Relaxed structures: P-421m BaS3(100) on P4/nmm Ba2OTe(001)

5 cells of BaS3(100) on 6 of Ba2OTe(001), with [010] along [110]; the film is strained by +3.8% and +2.7% in the plane and −2.9% along its normal. The learned potential PET-MAD placed the film on the substrate, for up to three pairs of terminations. DFT then relaxed up to 6 Å on each side of the interface, with the rest of the substrate held and the rest of the film rigid, and the same atoms of each slab alone.

The interface (78 Ba, 24 O, 90 S and 24 Te atoms), relaxed in r2SCAN+rVV10:
216
Lattice="5.0417 5.0417 0 -15.1252 15.1252 0 0 0 51.84" pbc="T T F"
Ba 0.003 2.524 6.781
Ba -5.038 7.565 6.781
Ba 0.003 7.565 6.781
Ba -10.08 12.607 6.781
Ba -5.038 12.607 6.781
Ba -10.08 17.649 6.781
Te -2.519 5.045 7.103
Te 2.523 5.045 7.103
Te -7.561 10.087 7.103
Te -2.519 10.087 7.103
Te -12.602 15.128 7.103
Te -7.561 15.128 7.103
O 0.005 2.526 9.161
O -5.037 7.567 9.161
O 0.005 7.567 9.161
O -10.079 12.609 9.161
O -5.037 12.609 9.161
O -10.079 17.651 9.161
Ba 2.514 2.521 10.062
Ba -0.006 5.042 10.067
Ba 5.036 5.042 10.067
Ba -2.528 7.563 10.062
Ba 2.514 7.563 10.062
Ba -5.048 10.083 10.067
Ba -0.006 10.083 10.067
Ba -7.57 12.605 10.062
Ba -2.528 12.605 10.062
Ba -10.089 15.125 10.067
Ba -5.048 15.125 10.067
Ba -7.57 17.646 10.062
O -2.521 5.042 10.944
O 2.521 5.042 10.944
O -7.563 10.084 10.944
O -2.521 10.084 10.944
O -12.604 15.125 10.944
O -7.563 15.125 10.944
Te 0 2.521 13.028
Te -5.042 7.563 13.028
Te 0 7.563 13.028
Te -10.084 12.604 13.028
Te -5.042 12.604 13.028
Te -10.084 17.646 13.028
Ba -2.521 5.042 13.382
Ba 2.521 5.042 13.382
Ba -7.563 10.084 13.382
Ba -2.521 10.084 13.382
Ba -12.604 15.125 13.382
Ba -7.563 15.125 13.382
Ba 0 2.521 16.697
Ba -5.042 7.563 16.697
Ba 0 7.563 16.697
Ba -10.084 12.604 16.697
Ba -5.042 12.604 16.697
Ba -10.084 17.646 16.697
Te -2.521 5.042 17.051
Te 2.521 5.042 17.051
Te -7.563 10.084 17.051
Te -2.521 10.084 17.051
Te -12.604 15.125 17.051
Te -7.563 15.125 17.051
O 0 2.521 19.135
O -5.042 7.563 19.135
O 0 7.563 19.135
O -10.084 12.604 19.135
O -5.042 12.604 19.135
O -10.084 17.646 19.135
Ba -2.513 2.53 20.036
Ba -0.015 5.031 19.994
Ba -5.036 5.051 20.045
Ba -2.535 7.544 20.011
Ba -5.046 10.072 20.002
Ba -7.571 12.591 20.005
Ba -10.114 15.095 20.011
Ba -12.624 17.619 20.002
Ba -7.546 7.592 20.094
Ba -10.063 10.095 20.13
Ba -15.113 15.133 20.053
Ba -7.557 17.632 20.093
O 2.502 4.982 20.873
O -2.486 5.057 20.906
O -2.564 10.068 20.892
O -7.512 10.152 20.993
O -12.572 15.135 20.964
O -7.629 15.069 20.969
Te -0.094 2.426 22.849
Te -5.082 7.441 22.864
Te -10.229 12.481 22.905
Te 0.093 7.652 23.12
Ba 2.449 5.003 23.24
Te -4.839 12.739 23.247
Ba -2.558 10.005 23.262
Ba -7.713 14.992 23.334
Te -10.025 17.783 23.321
Ba -2.466 5.05 23.37
Ba -12.561 15.197 23.427
Ba -7.401 10.213 23.471
S -10.353 15.539 25.828
S -4.545 9.732 25.901
S -7.556 12.64 25.921
S 1.549 3.724 25.998
S -1.445 6.589 25.951
S 1.422 1.866 26.903
S -4.624 7.936 26.962
S -7.747 10.91 27.035
S -1.752 4.855 27.087
Ba -4.635 12.674 27.094
S -10.607 13.827 27.066
Ba -10.634 18.587 27.077
Ba 1.416 6.668 27.28
Ba -1.643 9.608 27.37
Ba -7.622 15.71 27.405
S -0.294 1.6 28.084
S -6.365 7.749 28.127
S -12.418 13.81 28.146
S -9.476 10.701 28.222
S -3.496 4.714 28.272
S 1.967 4.327 29.253
S -1.078 7.289 29.311
S -4.117 10.405 29.257
S -7.09 13.328 29.287
S -10.14 16.407 29.265
Ba -1.127 4.11 30.411
Ba -4.168 7.16 30.436
Ba -7.174 10.163 30.415
Ba -10.196 13.204 30.428
Ba -13.219 16.227 30.389
S 2.067 5.995 30.49
S -0.965 8.989 30.511
S -3.974 12.095 30.468
S -7.008 15.015 30.503
S -10.012 18.121 30.451
S 3.784 6.11 31.64
S 0.759 9.135 31.64
S -2.266 12.16 31.64
S -5.291 15.185 31.64
S -8.317 18.211 31.64
S 1.416 3.425 32.601
S -1.609 6.45 32.601
S -4.634 9.475 32.601
S -7.659 12.5 32.601
S -10.684 15.525 32.601
S 1.315 1.737 33.801
S -1.711 4.762 33.801
Ba 1.443 6.658 33.79
S -4.736 7.787 33.801
Ba -1.582 9.683 33.79
S -7.761 10.812 33.801
Ba -4.607 12.708 33.79
S -10.786 13.837 33.801
Ba -7.632 15.733 33.79
Ba -10.657 18.759 33.79
S -0.4 1.647 34.976
S -3.425 4.672 34.976
S -6.45 7.697 34.976
S -9.475 10.722 34.976
S -12.5 13.747 34.976
S 1.967 4.334 35.934
S -1.058 7.359 35.934
S -4.084 10.384 35.934
S -7.109 13.409 35.934
S -10.134 16.434 35.934
Ba -1.082 4.127 37.121
S 2.067 6.022 37.135
Ba -4.107 7.152 37.121
S -0.958 9.047 37.135
Ba -7.132 10.177 37.121
S -3.983 12.072 37.135
Ba -10.157 13.202 37.121
S -7.008 15.097 37.135
Ba -13.182 16.227 37.121
S -10.033 18.122 37.135
S 3.784 6.11 38.308
S 0.759 9.135 38.308
S -2.266 12.16 38.308
S -5.291 15.185 38.308
S -8.317 18.211 38.308
S 1.416 3.425 39.269
S -1.609 6.45 39.269
S -4.634 9.475 39.269
S -7.659 12.5 39.269
S -10.684 15.525 39.269
S 1.292 1.703 40.403
S -1.733 4.728 40.403
S -4.758 7.753 40.403
S -7.783 10.778 40.403
S -10.808 13.803 40.403
Ba 1.438 6.573 40.5
Ba -1.587 9.598 40.5
Ba -4.612 12.623 40.5
Ba -7.637 15.648 40.5
Ba -10.662 18.673 40.5
S -0.409 1.593 41.594
S -3.434 4.618 41.594
S -6.459 7.643 41.594
S -9.484 10.668 41.594
S -12.509 13.693 41.594
S 2.068 4.335 42.784
S -0.958 7.36 42.784
S -3.983 10.385 42.784
S -7.008 13.41 42.784
S -10.033 16.435 42.784
Ba -1.126 4.037 43.594
Ba -4.151 7.062 43.594
Ba -7.177 10.087 43.594
Ba -10.201 13.112 43.594
Ba -13.227 16.137 43.594
S 2.261 6.092 43.96
S -0.764 9.117 43.96
S -3.789 12.142 43.96
S -6.814 15.167 43.96
S -9.839 18.192 43.96
S -1.031 1.229 45.029
S -4.056 4.254 45.029
S -7.081 7.279 45.029
S -10.106 10.304 45.029
S -13.131 13.329 45.029

The strained slab of P-421m BaS3(100) alone (30 Ba and 90 S atoms), relaxed in r2SCAN+rVV10:
120
Lattice="5.0417 5.0417 0 -15.1252 15.1252 0 0 0 33.6" pbc="T T F"
S 1.552 3.619 7.222
S -1.473 6.644 7.222
S -4.498 9.669 7.221
S -7.523 12.694 7.221
S -10.547 15.719 7.221
S 1.404 1.876 8.315
S -1.621 4.901 8.316
S -4.647 7.927 8.315
S -7.671 10.952 8.315
S -10.697 13.977 8.316
Ba 1.346 6.553 8.643
Ba -1.679 9.578 8.643
Ba -4.704 12.603 8.643
Ba -7.729 15.628 8.643
Ba -10.755 18.653 8.643
S -0.36 1.684 9.484
S -3.385 4.71 9.485
S -6.41 7.734 9.485
S -9.435 10.759 9.485
S -12.46 13.784 9.485
S 1.93 4.259 10.651
S -1.095 7.284 10.651
S -4.12 10.309 10.651
S -7.145 13.334 10.651
S -10.17 16.359 10.651
Ba -1.16 4.088 11.738
Ba -4.185 7.113 11.739
Ba -7.21 10.138 11.738
Ba -10.235 13.163 11.739
Ba -13.26 16.188 11.738
S 2.053 5.958 11.845
S -0.972 8.984 11.845
S -3.997 12.009 11.845
S -7.022 15.034 11.845
S -10.047 18.059 11.845
S 3.773 6.077 12.989
S 0.748 9.103 12.989
S -2.277 12.128 12.989
S -5.302 15.153 12.989
S -8.327 18.178 12.989
S 1.406 3.392 13.95
S -1.619 6.417 13.95
S -4.644 9.442 13.95
S -7.669 12.467 13.95
S -10.694 15.492 13.95
Ba 1.433 6.625 15.139
Ba -1.592 9.65 15.139
Ba -4.617 12.675 15.139
Ba -7.642 15.701 15.139
Ba -10.667 18.726 15.139
S 1.304 1.704 15.15
S -1.721 4.729 15.15
S -4.746 7.754 15.15
S -7.771 10.779 15.15
S -10.796 13.804 15.15
S -0.411 1.614 16.325
S -3.436 4.639 16.325
S -6.461 7.664 16.325
S -9.486 10.689 16.325
S -12.511 13.714 16.325
S 1.956 4.301 17.283
S -1.069 7.326 17.283
S -4.094 10.351 17.283
S -7.119 13.376 17.283
S -10.144 16.401 17.283
Ba -1.093 4.094 18.47
S 2.056 5.989 18.484
Ba -4.118 7.119 18.47
S -0.969 9.014 18.484
Ba -7.143 10.144 18.47
S -3.994 12.039 18.484
Ba -10.168 13.169 18.47
S -7.019 15.065 18.484
Ba -13.193 16.194 18.47
S -10.044 18.09 18.484
S 3.773 6.077 19.657
S 0.748 9.103 19.657
S -2.277 12.128 19.657
S -5.302 15.153 19.657
S -8.327 18.178 19.657
S 1.406 3.392 20.618
S -1.619 6.417 20.618
S -4.644 9.442 20.618
S -7.669 12.467 20.618
S -10.694 15.492 20.618
S 1.281 1.67 21.752
S -1.744 4.695 21.752
Ba 1.427 6.54 21.849
S -4.769 7.72 21.752
Ba -1.598 9.565 21.849
S -7.794 10.745 21.752
Ba -4.623 12.59 21.849
S -10.819 13.77 21.752
Ba -7.648 15.615 21.849
Ba -10.673 18.64 21.849
S -0.42 1.56 22.943
S -3.445 4.585 22.943
S -6.47 7.61 22.943
S -9.495 10.635 22.943
S -12.52 13.66 22.943
S 2.057 4.302 24.134
S -0.968 7.327 24.134
S -3.993 10.352 24.134
S -7.018 13.377 24.134
S -10.043 16.402 24.134
Ba -1.137 4.004 24.943
Ba -4.162 7.029 24.943
Ba -7.187 10.054 24.943
Ba -10.212 13.079 24.943
Ba -13.237 16.104 24.943
S 2.251 6.059 25.309
S -0.774 9.084 25.309
S -3.799 12.109 25.309
S -6.824 15.134 25.309
S -9.849 18.159 25.309
S -1.042 1.196 26.378
S -4.067 4.221 26.378
S -7.092 7.246 26.378
S -10.117 10.271 26.378
S -13.142 13.296 26.378
